Relaxed structures from a DFT study of N on C's site in C (Fd-3m)

They can include metastable forms and reference structures, such as a clean host or a free molecule. Learned potentials proposed many of the starting structures, and made any amorphous part.

A periodic cell (C255N, charge +1), relaxed in HSE06:
256
Lattice="-7.0913 7.0913 7.0913 7.0913 -7.0913 7.0913 7.0913 7.0913 -7.0913" pbc="T T T"
C 6.204 6.205 -6.204
C 7.091 5.318 -5.318
C 5.318 7.091 -5.318
C 6.204 4.432 -4.432
C 4.431 6.205 -4.431
C 3.546 3.546 -3.545
C 7.09 3.546 -3.545
C 5.318 5.318 -3.545
C 3.544 7.091 -3.546
C 2.66 2.659 -2.659
C 6.204 2.659 -2.659
C 9.747 2.659 -2.659
C 4.432 4.432 -2.659
C 7.977 4.432 -2.659
C 2.658 6.204 -2.658
C 6.204 6.205 -2.659
C 4.431 7.977 -2.659
C 2.658 9.751 -2.659
C 3.546 1.773 -1.772
C 7.09 1.773 -1.772
C 10.638 1.78 -1.774
C 1.772 3.545 -1.773
C 5.318 3.546 -1.772
C 8.862 3.547 -1.771
C 3.545 5.318 -1.773
C 7.09 5.319 -1.772
C 1.772 7.091 -1.773
C 5.318 7.091 -1.773
C 3.545 8.864 -1.773
C 1.773 10.637 -1.772
C 2.659 0.886 -0.886
C 6.204 0.886 -0.886
C 4.432 2.659 -0.886
C 7.977 2.659 -0.886
C 2.659 4.432 -0.886
C 6.205 4.433 -0.885
C 0.886 6.205 -0.886
C 4.431 6.205 -0.886
C 2.659 7.978 -0.886
C 0.887 9.751 -0.885
C 0 -0.001 0.001
C 3.545 0 0.001
C 7.091 0 0
C 10.637 0 0.001
C 1.771 1.772 -0.001
C 5.318 1.773 0
C 8.865 1.774 -0.001
C -0.001 3.545 0.001
C 3.545 3.545 0
C 7.09 3.546 0.001
C 1.772 5.318 0
C 5.317 5.32 0.002
C -0.001 7.091 0
C 3.544 7.09 -0.001
C 1.773 8.863 0.002
C 0 10.637 0.001
C 2.658 -0.886 0.887
C 6.204 -0.886 0.887
C 9.75 -0.887 0.887
C 0.886 0.887 0.887
C 4.431 0.887 0.887
C 7.978 0.886 0.886
C 11.522 0.886 0.888
C -0.887 2.659 0.888
C 2.658 2.66 0.886
C 6.204 2.659 0.887
C 9.75 2.659 0.887
C 0.886 4.432 0.887
C 4.431 4.432 0.887
C 7.977 4.432 0.887
C -0.887 6.204 0.886
C 2.658 6.204 0.886
C 6.207 6.206 0.888
C 0.886 7.978 0.887
C 4.431 7.978 0.884
C -0.887 9.751 0.887
C 2.66 9.753 0.888
C 0.886 11.524 0.887
C 3.545 -1.773 1.774
C 7.092 -1.772 1.772
C 10.636 -1.772 1.773
C 1.773 0 1.773
C 5.318 0.001 1.773
C 8.864 0 1.773
C 0 1.773 1.774
C 3.544 1.773 1.773
C 7.091 1.773 1.773
C 10.636 1.773 1.774
C -1.774 3.546 1.774
C 1.772 3.545 1.773
C 5.318 3.545 1.773
C 8.863 3.546 1.773
C -0.001 5.318 1.773
C 3.544 5.317 1.772
C 7.09 5.318 1.774
C -1.774 7.091 1.773
C 1.771 7.09 1.772
C 5.311 7.093 1.775
C -0.001 8.864 1.773
C 3.547 8.857 1.775
C -1.773 10.637 1.773
C 1.772 10.637 1.774
C 6.204 -2.656 2.66
C 9.75 -2.659 2.66
C 0.887 -0.887 2.659
C 4.431 -0.885 2.659
C 7.977 -0.886 2.66
C -0.887 0.886 2.66
C 2.658 0.887 2.659
C 6.204 0.887 2.659
C 9.75 0.886 2.66
C -2.66 2.659 2.66
C 0.886 2.659 2.66
C 4.431 2.659 2.659
C 7.977 2.659 2.659
C -0.887 4.432 2.66
C 2.659 4.432 2.66
C 6.204 4.431 2.659
C -2.66 6.205 2.659
C 0.886 6.205 2.66
C 4.431 6.202 2.66
C -0.887 7.977 2.659
C 2.656 7.978 2.66
C -2.66 9.751 2.659
C 0.885 9.751 2.659
C 1.773 -1.774 3.547
C 5.318 -1.771 3.546
C 8.862 -1.774 3.545
C 0 -0.001 3.546
C 3.545 0.001 3.546
C 7.091 0.001 3.546
C -1.773 1.773 3.546
C 1.772 1.773 3.546
C 5.318 1.773 3.546
C 8.863 1.773 3.546
C -3.547 3.546 3.546
C 0 3.546 3.546
C 3.545 3.545 3.546
C 7.091 3.545 3.546
C -1.773 5.318 3.546
C 1.773 5.32 3.545
C 5.318 5.316 3.546
C -3.546 7.091 3.546
C -0.001 7.091 3.546
C 3.547 7.093 3.539
C -1.773 8.864 3.546
C 1.77 8.864 3.546
C 3.547 -3.547 3.553
C 6.21 -4.426 4.438
C 4.431 -2.656 4.432
C 7.976 -2.66 4.435
C 2.659 -0.886 4.432
C 6.204 -0.885 4.433
C 0.886 0.886 4.432
C 4.431 0.887 4.433
C 7.977 0.887 4.433
C -0.887 2.659 4.432
C 2.658 2.659 4.433
C 6.204 2.659 4.433
C -2.66 4.432 4.432
C 0.887 4.433 4.433
C 4.431 4.431 4.433
C 7.977 4.432 4.432
C -4.432 6.205 4.432
C -0.887 6.205 4.433
C 2.66 6.206 4.435
C 6.204 6.202 4.432
C -2.66 7.977 4.433
C 0.885 7.978 4.433
C 4.426 7.972 4.438
C 5.311 -3.547 5.317
C 3.544 -1.772 5.32
C 7.09 -1.773 5.318
C 1.772 0 5.319
C 5.318 0.001 5.319
C 0 1.773 5.318
C 3.544 1.773 5.319
C 7.091 1.773 5.319
C -1.773 3.546 5.318
C 1.773 3.546 5.319
C 5.318 3.545 5.319
C -3.546 5.318 5.319
C 0 5.319 5.319
C 3.545 5.318 5.318
C 7.092 5.317 5.32
C -5.318 7.09 5.32
C -1.773 7.091 5.319
C 1.772 7.092 5.318
C 5.325 7.093 5.317
C 6.204 -6.205 6.208
C 4.431 -4.432 6.208
C 7.976 -4.429 6.204
C 2.658 -2.659 6.206
C 6.207 -2.66 6.204
C 0.886 -0.887 6.205
C 4.431 -0.886 6.205
C -0.887 0.886 6.204
C 2.658 0.886 6.206
C 6.204 0.887 6.205
C -2.66 2.659 6.204
C 0.886 2.659 6.205
C 4.431 2.659 6.205
C -4.433 4.432 6.205
C -0.887 4.432 6.205
C 2.658 4.432 6.205
C 6.204 4.432 6.205
C -6.205 6.204 6.206
C -2.66 6.204 6.206
C 0.886 6.205 6.205
C 4.429 6.206 6.204
C 2.66 7.975 6.204
C 5.318 -5.318 7.094
C 3.544 -3.544 7.093
C 1.772 -1.772 7.092
C 5.317 -1.774 7.09
C -0.001 0 7.091
C 3.545 0 7.092
C -1.773 1.773 7.089
C 1.771 1.774 7.093
C 5.318 1.773 7.092
C -3.546 3.545 7.091
C 0.001 3.547 7.091
C 3.545 3.546 7.091
C -5.319 5.318 7.092
C -1.772 5.317 7.093
C 1.773 5.319 7.091
C 5.319 5.32 7.09
C 4.431 -2.659 7.978
C 2.659 -0.887 7.978
C 0.885 0.884 7.979
C 4.432 0.886 7.978
C -0.887 2.659 7.975
C 2.659 2.659 7.978
C -2.662 4.431 7.979
C 0.886 4.433 7.978
C 4.431 4.433 7.977
C 3.545 -1.772 8.865
C 1.772 0 8.865
C -0.002 1.78 8.866
C 3.546 1.773 8.864
C -1.767 3.544 8.866
C 1.773 3.547 8.863
C 0.885 -0.885 9.748
C -0.881 0.881 9.745
C -2.665 2.665 9.745
C -4.431 4.431 9.748
C 2.658 -2.658 9.75
C 2.66 0.886 9.751
C 0.889 2.659 9.751
C 1.771 -1.772 10.639
C -0.002 0.002 10.644
N -1.774 1.773 10.637
C 1.774 1.773 10.637
C -0.002 3.544 10.63
C 0.889 0.886 11.524
C -0.002 1.766 12.408

A periodic cell (C255N, net moment 1 μB), relaxed in HSE06:
256
Lattice="-7.0913 7.0913 7.0913 7.0913 -7.0913 7.0913 7.0913 7.0913 -7.0913" pbc="T T T"
C 7.091 5.319 -5.32
C 5.319 7.093 -5.321
C 6.205 4.433 -4.434
C 4.433 6.207 -4.434
C 3.546 3.547 -3.546
C 7.091 3.545 -3.547
C 5.319 5.319 -3.547
C 3.55 7.096 -3.547
C 2.661 2.662 -2.656
C 6.204 2.658 -2.66
C 4.433 4.432 -2.66
C 7.979 4.43 -2.66
C 2.667 6.213 -2.66
C 6.206 6.204 -2.661
C 4.434 7.98 -2.661
C 3.546 1.773 -1.771
C 7.091 1.772 -1.773
C 5.319 3.544 -1.774
C 8.866 3.544 -1.774
C 1.784 3.552 -1.766
C 3.549 5.32 -1.774
C 7.092 5.317 -1.774
C 1.774 7.095 -1.774
C 5.319 7.091 -1.775
C 3.545 8.865 -1.775
C 2.661 0.887 -0.883
C 6.205 0.885 -0.885
C 0.912 2.663 -0.86
C 4.433 2.658 -0.886
C 7.979 2.658 -0.888
C 2.665 4.435 -0.884
C 6.205 4.428 -0.89
C 0.888 6.212 -0.884
C 4.433 6.203 -0.891
C 2.656 7.979 -0.891
C 6.204 7.976 -0.888
C 4.43 9.75 -0.888
C 3.546 -0.002 0.002
C 7.091 -0.002 0.001
C 1.787 1.775 0.015
C 5.319 1.771 0.001
C 8.869 1.773 -0.006
C 3.549 3.544 0.002
C 7.092 3.544 -0.001
C 0.006 3.552 0.012
C 1.773 5.319 0.001
C 5.318 5.311 -0.007
C -0.002 7.095 0.002
C 3.541 7.087 -0.008
C 7.088 7.089 -0.001
C 1.765 8.864 -0.007
C 5.315 8.861 -0.004
C 3.542 10.634 -0.001
C 2.66 -0.889 0.888
C 6.205 -0.89 0.89
C 9.751 -0.885 0.884
C 13.297 -0.883 0.883
C 0.889 0.887 0.889
C 4.433 0.884 0.889
C 7.98 0.886 0.884
C 11.525 0.889 0.884
C -0.884 2.662 0.889
C 2.667 2.658 0.895
C 6.206 2.658 0.886
C 9.753 2.66 0.883
C 0.888 4.435 0.893
C 4.433 4.427 0.884
C 7.978 4.431 0.886
C -0.888 6.213 0.895
C 2.656 6.202 0.884
C 6.201 6.192 0.874
C 0.881 7.979 0.884
C 4.423 7.969 0.872
C 2.646 9.747 0.874
C 0.885 11.524 0.886
C 5.309 7.066 1.748
C 3.52 8.855 1.748
C 7.091 -1.777 1.778
C 10.638 -1.771 1.771
C 1.774 -0.002 1.774
C 5.319 -0.002 1.775
C 8.865 0.001 1.771
C 0.001 1.773 1.774
C 3.55 1.771 1.778
C 7.093 1.772 1.771
C 10.638 1.774 1.771
C -1.774 3.547 1.774
C 1.774 3.544 1.777
C 5.319 3.543 1.773
C 8.864 3.546 1.771
C -0.002 5.32 1.777
C 3.541 5.31 1.769
C 7.088 5.317 1.77
C -1.775 7.096 1.778
C 1.764 7.087 1.769
C -0.003 8.865 1.773
C 1.771 10.634 1.77
C 6.158 7.958 2.639
C 4.412 9.704 2.64
C 6.207 -2.666 2.673
C 9.752 -2.656 2.66
C 0.889 -0.89 2.659
C 4.434 -0.89 2.662
C 7.98 -0.885 2.66
C -0.885 0.886 2.659
C 2.661 0.884 2.661
C 6.206 0.886 2.659
C 9.752 0.888 2.658
C -2.66 2.661 2.659
C 0.886 2.658 2.661
C 4.434 2.657 2.662
C 7.978 2.66 2.658
C -0.888 4.432 2.661
C 2.656 4.427 2.66
C 6.204 4.43 2.658
C -2.662 6.207 2.661
C 0.881 6.203 2.661
C 4.423 6.19 2.651
C 7.967 6.213 2.659
C -0.889 7.98 2.662
C 2.644 7.969 2.651
C -2.66 9.752 2.659
C 0.884 9.75 2.658
C 2.667 11.513 2.659
N 5.183 8.729 3.411
C 1.778 -1.779 3.546
C 5.321 -1.775 3.549
C 8.878 -1.758 3.548
C 0.002 -0.002 3.545
C 3.547 -0.002 3.547
C 7.092 0.001 3.546
C -1.772 1.774 3.545
C 1.773 1.771 3.547
C 5.319 1.772 3.547
C 8.864 1.774 3.544
C -0.002 3.544 3.547
C 3.545 3.543 3.547
C 7.09 3.546 3.545
C -1.775 5.319 3.547
C 1.765 5.311 3.546
C 5.315 5.315 3.543
C -3.549 7.093 3.547
C -0.003 7.091 3.547
C 3.52 7.066 3.537
C 7.071 7.104 3.55
C -1.774 8.865 3.547
C 1.768 8.861 3.543
C 3.558 10.618 3.55
C 7.113 -3.523 3.571
C 4.445 -2.666 4.435
C 8.003 -2.633 4.436
C 2.662 -0.89 4.433
C 6.207 -0.884 4.435
C 0.887 0.885 4.433
C 4.431 0.886 4.434
C 7.977 0.888 4.431
C -0.888 2.658 4.432
C 2.658 2.658 4.434
C 6.204 2.659 4.432
C 9.749 2.661 4.431
C -2.662 4.433 4.433
C 0.882 4.428 4.433
C 4.43 4.43 4.432
C 7.975 4.434 4.431
C -0.889 6.204 4.434
C 2.646 6.192 4.429
C 6.201 6.206 4.429
C -2.66 7.977 4.434
C 0.884 7.976 4.432
C 4.412 7.958 4.386
C 2.66 9.747 4.429
C 6.353 -4.283 4.581
C 7.113 -5.293 5.341
C 5.343 -3.523 5.341
C 3.55 -1.777 5.319
C 7.098 -1.761 5.326
C 1.773 -0.002 5.319
C 5.318 0.001 5.32
C -0.001 1.772 5.319
C 3.543 1.772 5.321
C 7.089 1.774 5.317
C -1.775 3.545 5.319
C 1.771 3.544 5.32
C 5.317 3.546 5.318
C 8.862 3.547 5.317
C -3.548 5.319 5.319
C -0.002 5.317 5.32
C 3.542 5.317 5.316
C 7.089 5.321 5.317
C -1.774 7.089 5.321
C 1.771 7.089 5.316
C 5.322 7.104 5.299
C 3.558 8.868 5.299
C 6.207 -6.192 6.198
C 4.445 -4.429 6.198
C 2.662 -2.66 6.204
C 6.208 -2.633 6.231
C 0.887 -0.888 6.205
C 4.432 -0.885 6.208
C 2.656 0.886 6.208
C 6.203 0.888 6.205
C 0.884 2.658 6.207
C 4.43 2.66 6.206
C 7.973 2.66 6.201
C -4.434 4.433 6.205
C -0.888 4.43 6.207
C 2.658 4.431 6.206
C 6.203 4.434 6.203
C -2.66 6.202 6.208
C 0.885 6.204 6.206
C 4.431 6.213 6.195
C 2.667 7.977 6.195
C 7.091 -7.087 7.088
C 5.321 -5.315 7.089
C 3.55 -3.546 7.088
C 1.773 -1.773 7.091
C 5.32 -1.758 7.106
C 3.543 0.001 7.093
C 1.766 1.773 7.097
C 5.316 1.774 7.092
C -0.002 3.544 7.094
C 3.543 3.546 7.092
C 7.089 3.547 7.09
C -5.32 5.319 7.091
C -1.773 5.313 7.097
C 1.772 5.318 7.092
C 5.318 5.324 7.086
C 3.548 7.094 7.086
C 4.432 -2.656 7.98
C 2.656 -0.885 7.979
C 0.876 0.885 7.986
C 4.43 0.888 7.98
C -0.89 2.656 7.979
C 2.655 2.66 7.981
C 6.203 2.661 7.977
C -2.661 4.422 7.986
C 0.885 4.431 7.981
C 4.431 4.435 7.975
C 3.543 -1.771 8.866
C 1.767 0.002 8.867
C -0.02 1.777 8.877
C 3.543 1.774 8.866
C -1.769 3.526 8.877
C 1.769 3.545 8.869
C 5.317 3.548 8.863
C -3.544 5.313 8.867
C 2.656 -2.656 9.75
C 2.656 0.889 9.753
C 0.879 2.662 9.764
C 3.543 -3.544 10.637
C 1.766 -1.768 10.638
C 1.77 1.776 10.64
C 2.655 -0.883 11.525
C 0.879 0.899 11.526
C 1.769 0.005 12.41
C 0.885 -0.884 13.295

A periodic cell (C255N, charge -1), relaxed in HSE06:
256
Lattice="-7.0913 7.0913 7.0913 7.0913 -7.0913 7.0913 7.0913 7.0913 -7.0913" pbc="T T T"
C 6.205 4.433 -4.434
C 4.435 6.208 -4.435
C 3.545 3.547 -3.545
C 5.319 5.319 -3.548
C 8.871 5.31 -3.545
C 3.553 7.099 -3.547
C 2.66 2.662 -2.656
C 4.433 4.432 -2.662
C 7.981 4.429 -2.661
C 2.671 6.217 -2.663
C 6.206 6.203 -2.662
C 4.435 7.981 -2.662
C 3.545 1.773 -1.771
C 5.319 3.542 -1.776
C 8.868 3.543 -1.775
C 1.784 3.552 -1.766
C 3.55 5.32 -1.776
C 7.093 5.315 -1.775
C 5.319 7.09 -1.776
C 3.544 8.865 -1.776
C 2.661 0.888 -0.881
C 6.205 0.884 -0.885
C 0.917 2.657 -0.855
C 4.433 2.657 -0.886
C 7.981 2.657 -0.89
C 2.665 4.433 -0.885
C 6.205 4.425 -0.893
C 0.887 6.211 -0.885
C 4.432 6.2 -0.894
C 2.654 7.978 -0.894
C 6.203 7.975 -0.888
C 4.429 9.749 -0.888
C 3.547 -0.003 0.002
C 1.794 1.777 0.022
C 5.32 1.77 0.001
C 8.871 1.773 -0.008
C 3.55 3.543 0.002
C 7.093 3.543 -0.003
C 0.006 3.553 0.012
C 1.772 5.318 0
C 5.318 5.306 -0.012
C 3.539 7.085 -0.011
C 7.087 7.087 -0.002
C 1.76 8.864 -0.012
C 5.313 8.859 -0.005
C 3.541 10.633 -0.002
C 6.206 -0.892 0.892
C 13.298 -0.881 0.882
C 0.891 0.888 0.889
C 4.435 0.883 0.89
C 7.982 0.886 0.882
C 11.527 0.891 0.88
C -0.884 2.662 0.888
C 2.671 2.656 0.899
C 6.206 2.657 0.885
C 9.755 2.661 0.882
C 0.887 4.433 0.893
C 4.432 4.425 0.882
C 7.978 4.431 0.885
C -0.891 6.217 0.899
C 2.654 6.2 0.882
C 6.199 6.184 0.866
C 0.878 7.978 0.882
C 4.42 7.966 0.867
C 2.639 9.745 0.866
C 0.885 11.524 0.885
C 5.31 7.055 1.736
C 3.509 8.856 1.737
C 7.09 -1.779 1.781
C 10.638 -1.771 1.77
C 1.775 -0.003 1.775
C 5.32 -0.004 1.776
C 8.866 0.002 1.77
C 12.411 0.002 1.769
C 0.001 1.773 1.773
C 3.553 1.771 1.781
C 7.093 1.772 1.771
C 10.639 1.775 1.769
C -1.773 3.547 1.773
C 1.774 3.543 1.778
C 5.319 3.542 1.772
C 8.865 3.546 1.77
C -0.004 5.32 1.778
C 3.539 5.307 1.767
C 7.087 5.316 1.768
C -1.775 7.099 1.781
C 1.761 7.085 1.767
C -0.004 8.865 1.772
C 1.77 10.633 1.769
C 0 12.411 1.77
C 4.419 6.185 2.647
C 2.639 7.966 2.647
C 6.14 7.952 2.633
C 4.406 9.686 2.633
C 6.21 -2.673 2.677
C 9.752 -2.654 2.661
C 0.891 -0.891 2.659
C 4.436 -0.893 2.664
C 7.983 -0.884 2.661
C -0.885 0.886 2.658
C 2.662 0.883 2.663
C 6.207 0.885 2.659
C 9.753 0.889 2.656
C 0.886 2.656 2.661
C 4.435 2.656 2.663
C 7.978 2.66 2.657
C -0.89 4.432 2.661
C 2.654 4.425 2.66
C 6.203 4.43 2.657
C -2.663 6.208 2.663
C 0.878 6.201 2.66
C 7.963 6.216 2.659
C -0.89 7.981 2.663
C 0.884 9.749 2.657
C 2.67 11.509 2.659
N 5.105 8.651 3.333
C 0.002 -0.003 3.545
C 3.548 -0.004 3.548
C 7.092 0 3.546
C -1.772 1.774 3.545
C 1.773 1.77 3.547
C 5.32 1.772 3.547
C 8.864 1.774 3.543
C -0.004 3.542 3.547
C 3.544 3.542 3.547
C 7.09 3.546 3.544
C -1.776 5.319 3.547
C 1.76 5.306 3.546
C 5.313 5.314 3.541
C 8.855 5.326 3.546
C -0.004 7.09 3.547
C 3.509 7.055 3.538
C -1.774 8.866 3.547
C 1.767 8.859 3.541
C 0 10.636 3.544
C 7.111 -3.526 3.592
C 5.323 -1.781 3.551
C 8.885 -1.751 3.55
C 7.065 7.11 3.55
C 3.564 10.611 3.55
C 4.449 -2.673 4.438
C 8.008 -2.629 4.43
C 2.664 -0.892 4.434
C 6.208 -0.885 4.435
C 0.887 0.884 4.433
C 4.431 0.885 4.435
C 7.977 0.888 4.43
C -0.888 2.658 4.432
C 2.657 2.657 4.434
C 6.203 2.659 4.431
C 9.748 2.661 4.43
C -2.662 4.433 4.433
C 0.879 4.425 4.433
C 4.429 4.43 4.431
C 7.974 4.436 4.431
C -0.889 6.203 4.434
C 2.639 6.185 4.427
C 6.199 6.209 4.427
C -2.661 7.978 4.435
C 0.884 7.975 4.431
C 4.406 7.952 4.368
C -0.887 9.749 4.431
C 2.662 9.745 4.427
C 6.372 -4.264 4.6
C 7.111 -5.272 5.339
C 5.364 -3.526 5.339
C 3.553 -1.779 5.318
C 7.098 -1.761 5.326
C 1.773 -0.003 5.319
C 5.318 0 5.32
C 8.865 0.004 5.316
C -0.001 1.771 5.319
C 3.543 1.772 5.321
C 7.087 1.774 5.315
C -1.775 3.545 5.319
C 1.769 3.543 5.321
C 5.316 3.546 5.318
C 8.861 3.548 5.316
C -3.549 5.32 5.319
C -0.003 5.315 5.321
C 3.541 5.316 5.315
C 7.088 5.323 5.316
C -1.774 7.089 5.321
C 1.77 7.087 5.315
C 5.322 7.11 5.293
C 0 8.862 5.318
C 3.564 8.868 5.293
C 6.21 -6.187 6.191
C 4.449 -4.426 6.191
C 2.664 -2.661 6.204
C 6.202 -2.628 6.236
C 0.887 -0.888 6.204
C 4.433 -0.884 6.211
C 2.654 0.886 6.21
C 6.202 0.888 6.205
C 0.883 2.657 6.209
C 4.429 2.66 6.206
C 7.97 2.66 6.198
C -4.434 4.433 6.204
C -0.889 4.429 6.209
C 2.657 4.431 6.206
C 6.203 4.436 6.202
C -2.66 6.201 6.21
C 0.885 6.203 6.206
C 4.431 6.216 6.191
C 2.67 7.977 6.191
C 7.09 -7.083 7.086
C 5.323 -5.314 7.084
C 3.553 -3.546 7.086
C 1.774 -1.774 7.09
C 5.322 -1.751 7.113
C 3.542 0.002 7.094
C 7.088 0.004 7.093
C 1.764 1.773 7.099
C 5.315 1.774 7.092
C -0.003 3.543 7.096
C 3.542 3.546 7.093
C 7.088 3.548 7.089
C -5.32 5.32 7.09
C -1.773 5.31 7.099
C 1.771 5.317 7.093
C 5.318 5.326 7.083
C 0 7.088 7.093
C 3.549 7.095 7.084
C 4.433 -2.654 7.98
C 2.655 -0.885 7.98
C 0.871 0.886 7.989
C 4.428 0.89 7.981
C -0.892 2.654 7.982
C 2.654 2.661 7.983
C 6.202 2.661 7.976
C -2.66 4.418 7.989
C 0.884 4.43 7.983
C 4.431 4.437 7.974
C -4.431 6.201 7.98
C 2.661 6.207 7.974
C 3.542 -1.771 8.866
C 1.765 0.003 8.868
C -0.026 1.777 8.883
C 3.541 1.775 8.867
C -1.769 3.52 8.883
C 1.766 3.545 8.873
C 5.317 3.548 8.862
C -3.543 5.311 8.868
C 4.431 -4.43 9.749
C 2.654 -2.655 9.75
C 2.653 0.891 9.755
C 0.872 2.665 9.768
C 4.43 2.662 9.751
C 3.543 -3.543 10.636
C 3.541 0.002 10.639
C 1.765 1.778 10.642
C 2.654 -0.881 11.526
C 0.872 0.904 11.529
C 1.767 0.008 12.409
C 0.884 -0.881 13.295
